Relaxed point defects in NiFe2O4 (Imma)

Each is one defect in a periodic cell, named by the atoms that it adds and removes. Nearby atoms may have rearranged, and its site needn't be the most stable one. Unless it was free, the lattice is the bulk crystal's, which may come from another functional.

One O vacancy (Fe24Ni12O47, net moment 24 μB), relaxed in r2SCAN:
83
Lattice="5.8866 0 8.2634 -11.7732 0 0 2.9433 -8.8266 4.1317" pbc="T T T"
Ni -5.868 -0.013 0.015
Fe -8.837 -1.464 1.002
Fe -2.943 -1.471 1.007
O 0.002 -3.02 2.044
Fe -7.363 -4.42 2.073
Fe -4.416 -4.379 2.059
Fe -1.47 -4.409 2.064
Fe 1.477 -4.418 2.078
O -8.834 -3.019 2.078
O -5.897 -3.01 2.054
O -2.94 -3.012 2.085
Fe -5.897 -1.468 3.13
Fe 0.003 -1.472 3.114
Ni -2.925 -5.872 4.146
O -7.434 -4.463 4.068
O -4.361 -4.413 4.062
O -1.527 -4.402 4.063
O 1.527 -4.413 4.062
Ni -8.829 -2.953 4.13
Ni -2.95 -2.941 4.135
Ni -2.952 -0.014 4.112
Ni 2.934 -8.776 4.166
O -4.304 -7.356 4.238
O -1.514 -7.356 4.205
O 1.54 -7.356 4.206
Ni 2.934 -5.935 4.166
O -7.429 -1.467 4.207
O -4.367 -1.475 4.201
O -1.525 -1.477 4.189
O 1.528 -1.474 4.198
Fe -5.894 -4.42 5.134
Fe 0 -4.414 5.138
O -2.945 -0.128 6.145
O -5.926 -8.722 6.185
O -2.946 -8.748 6.192
O -0.002 -8.746 6.206
O 2.951 -8.735 6.169
Fe -4.427 -7.356 6.199
Fe -1.484 -7.356 6.201
Fe 1.456 -7.356 6.212
O -5.926 -5.99 6.185
O -2.946 -5.963 6.192
O -0.002 -5.965 6.206
O 2.951 -5.976 6.169
O -5.891 -2.865 6.21
O -2.954 -2.874 6.186
O 0.003 -2.872 6.217
O 2.945 -2.864 6.175
Fe -4.42 -1.464 6.204
Fe -1.473 -1.505 6.19
Fe 1.473 -1.475 6.196
Fe 4.42 -1.467 6.21
O -5.881 -0.06 6.25
O 0.001 -0.1 6.228
O 2.943 -0.082 6.183
Fe 4.396 -7.356 6.252
Fe 2.947 -4.413 7.246
Fe -2.954 -4.417 7.262
O -4.485 -7.356 8.199
O -1.417 -7.356 8.195
O 1.405 -7.356 8.192
O 4.44 -7.356 8.246
Ni -0.008 -5.871 8.244
O -1.418 -1.472 8.194
O 1.416 -1.483 8.194
O 4.47 -1.472 8.194
O -4.491 -1.422 8.2
Ni 5.868 -8.821 8.267
Ni 5.868 -5.89 8.267
O -4.485 -4.418 8.338
O -1.424 -4.41 8.333
O 1.418 -4.407 8.321
O 4.472 -4.411 8.33
Ni -5.886 -2.932 8.262
Ni -0.006 -2.943 8.266
Fe -2.945 -7.356 9.279
Fe 2.899 -7.356 9.321
O -0.002 -5.757 10.277
O 5.887 -5.802 10.315
O -2.938 -5.824 10.382
O 2.944 -5.784 10.36
Fe 0.325 -7.356 11.155
Fe 5.889 -7.356 11.38
